Relaxed structures from a DFT study of Bi at the Σ17 (410)[001] symmetric tilt grain boundary in fcc Cu

They can include metastable forms and reference structures, such as a clean host or a free molecule. Learned potentials proposed many of the starting structures, and made any amorphous part.

A slab (BiCu161), relaxed in r2SCAN with the first 27 atoms held:
162
Lattice="5.3635 -7.3714 0 5.3635 7.3714 0 0 0 35.94" pbc="T T F"
Cu 3.577 -2.036 16.774
Cu 7.152 -2.036 16.774
Cu 5.364 5.335 16.774
Cu 1.789 -0.191 17.088
Cu 5.364 -0.191 17.088
Cu 8.94 -0.191 17.088
Cu 5.364 -5.777 17.466
Cu 3.577 1.594 17.466
Cu 7.152 1.594 17.466
Cu 3.577 -4.198 18.611
Cu 7.152 -4.198 18.611
Cu 1.789 -2.352 18.621
Cu 5.364 -2.352 18.621
Cu 8.94 -2.352 18.621
Cu 3.577 -0.542 18.62
Cu 7.152 -0.542 18.62
Cu 5.364 3.173 18.611
Cu 5.364 6.829 18.62
Cu 5.364 -5.769 19.77
Cu 3.577 1.602 19.77
Cu 7.152 1.602 19.77
Cu 1.789 -0.186 20.148
Cu 5.364 -0.186 20.148
Cu 8.94 -0.186 20.148
Cu 3.577 -2.028 20.471
Cu 7.152 -2.028 20.471
Cu 5.364 5.343 20.471
Bi 5.384 -3.04 6.422
Cu 5.373 -6.671 6.481
Cu 3.607 0.708 6.478
Cu 7.149 0.713 6.476
Cu 1.839 2.362 6.838
Cu 8.915 2.37 6.838
Cu 5.377 2.4 6.866
Cu 3.606 4.118 7.263
Cu 7.142 4.123 7.263
Cu 3.534 -1.487 7.638
Cu 7.224 -1.483 7.639
Cu 5.371 5.859 7.635
Cu 1.794 0.192 8.052
Cu 5.379 0.19 8.064
Cu 8.957 0.199 8.056
Cu 5.375 -5.377 8.523
Cu 3.59 1.965 8.538
Cu 7.163 1.966 8.538
Cu 3.606 -3.649 8.927
Cu 7.142 -3.647 8.925
Cu 5.375 3.724 8.955
Cu 5.375 -1.945 9.343
Cu 1.795 -1.925 9.384
Cu 8.957 -1.924 9.384
Cu 3.586 -0.206 9.822
Cu 7.164 -0.206 9.823
Cu 5.375 7.184 9.815
Cu 1.798 1.537 10.248
Cu 8.951 1.535 10.249
Cu 5.373 1.526 10.254
Cu 5.373 -4.105 10.681
Cu 3.58 3.268 10.673
Cu 7.167 3.265 10.673
Cu 3.587 -2.378 11.108
Cu 7.158 -2.377 11.108
Cu 5.375 5.004 11.12
Cu 5.372 -0.648 11.538
Cu 1.795 -0.636 11.553
Cu 8.95 -0.636 11.554
Cu 5.372 -6.269 11.996
Cu 3.582 1.099 11.992
Cu 7.159 1.099 11.995
Cu 3.581 -4.542 12.426
Cu 7.161 -4.542 12.425
Cu 5.37 2.832 12.413
Cu 5.371 -2.816 12.845
Cu 3.58 4.555 12.843
Cu 7.159 4.556 12.842
Cu 3.582 -1.084 13.274
Cu 7.158 -1.083 13.275
Cu 5.368 6.29 13.28
Cu 1.792 0.663 13.718
Cu 5.368 0.66 13.711
Cu 8.944 0.664 13.721
Cu 5.368 -4.959 14.175
Cu 3.583 2.411 14.172
Cu 7.152 2.412 14.172
Cu 3.581 -3.24 14.591
Cu 7.153 -3.241 14.592
Cu 5.367 4.131 14.59
Cu 1.792 -1.539 15.007
Cu 5.367 -1.536 15.007
Cu 8.942 -1.538 15.007
Cu 5.366 -7.164 15.419
Cu 3.578 0.207 15.416
Cu 7.153 0.207 15.417
Cu 1.792 2.017 15.879
Cu 5.365 2.015 15.876
Cu 8.939 2.02 15.88
Cu 5.366 -3.649 16.422
Cu 3.578 3.722 16.418
Cu 7.152 3.723 16.419
Cu 5.364 -3.642 20.821
Cu 3.577 3.73 20.82
Cu 7.153 3.73 20.82
Cu 1.79 2.025 21.354
Cu 5.365 2.025 21.353
Cu 8.941 2.025 21.354
Cu 5.365 -7.159 21.819
Cu 3.577 0.212 21.818
Cu 7.153 0.213 21.818
Cu 1.789 -1.533 22.235
Cu 5.365 -1.532 22.235
Cu 8.941 -1.533 22.236
Cu 3.577 -3.234 22.647
Cu 7.153 -3.234 22.647
Cu 5.365 4.137 22.648
Cu 5.366 -4.95 23.061
Cu 3.578 2.421 23.061
Cu 7.153 2.421 23.062
Cu 1.791 0.673 23.512
Cu 5.367 0.673 23.511
Cu 8.942 0.673 23.512
Cu 3.58 -1.073 23.966
Cu 7.156 -1.073 23.965
Cu 5.368 6.298 23.966
Cu 5.369 -2.805 24.402
Cu 3.581 4.566 24.402
Cu 7.157 4.566 24.402
Cu 3.582 -4.526 24.813
Cu 7.158 -4.526 24.813
Cu 5.37 2.845 24.815
Cu 5.37 -6.254 25.24
Cu 3.583 1.118 25.241
Cu 7.158 1.118 25.241
Cu 1.795 -0.625 25.689
Cu 5.371 -0.625 25.689
Cu 8.946 -0.625 25.689
Cu 3.583 -2.362 26.139
Cu 7.158 -2.361 26.138
Cu 5.371 5.01 26.139
Cu 5.371 -4.08 26.57
Cu 3.583 3.292 26.571
Cu 7.159 3.291 26.572
Cu 1.794 1.574 26.978
Cu 5.37 1.574 26.979
Cu 8.946 1.574 26.978
Cu 3.583 -0.178 27.395
Cu 7.158 -0.178 27.395
Cu 5.37 7.194 27.394
Cu 1.795 -1.971 27.9
Cu 5.37 -1.971 27.901
Cu 8.945 -1.97 27.9
Cu 3.584 -3.679 28.32
Cu 7.158 -3.679 28.32
Cu 5.37 3.692 28.32
Cu 5.37 -5.403 28.676
Cu 3.582 1.968 28.676
Cu 7.158 1.968 28.677
Cu 1.795 0.254 29.064
Cu 5.371 0.254 29.066
Cu 8.946 0.254 29.065
Cu 3.583 -1.432 29.453
Cu 7.158 -1.432 29.454
Cu 5.37 5.94 29.452
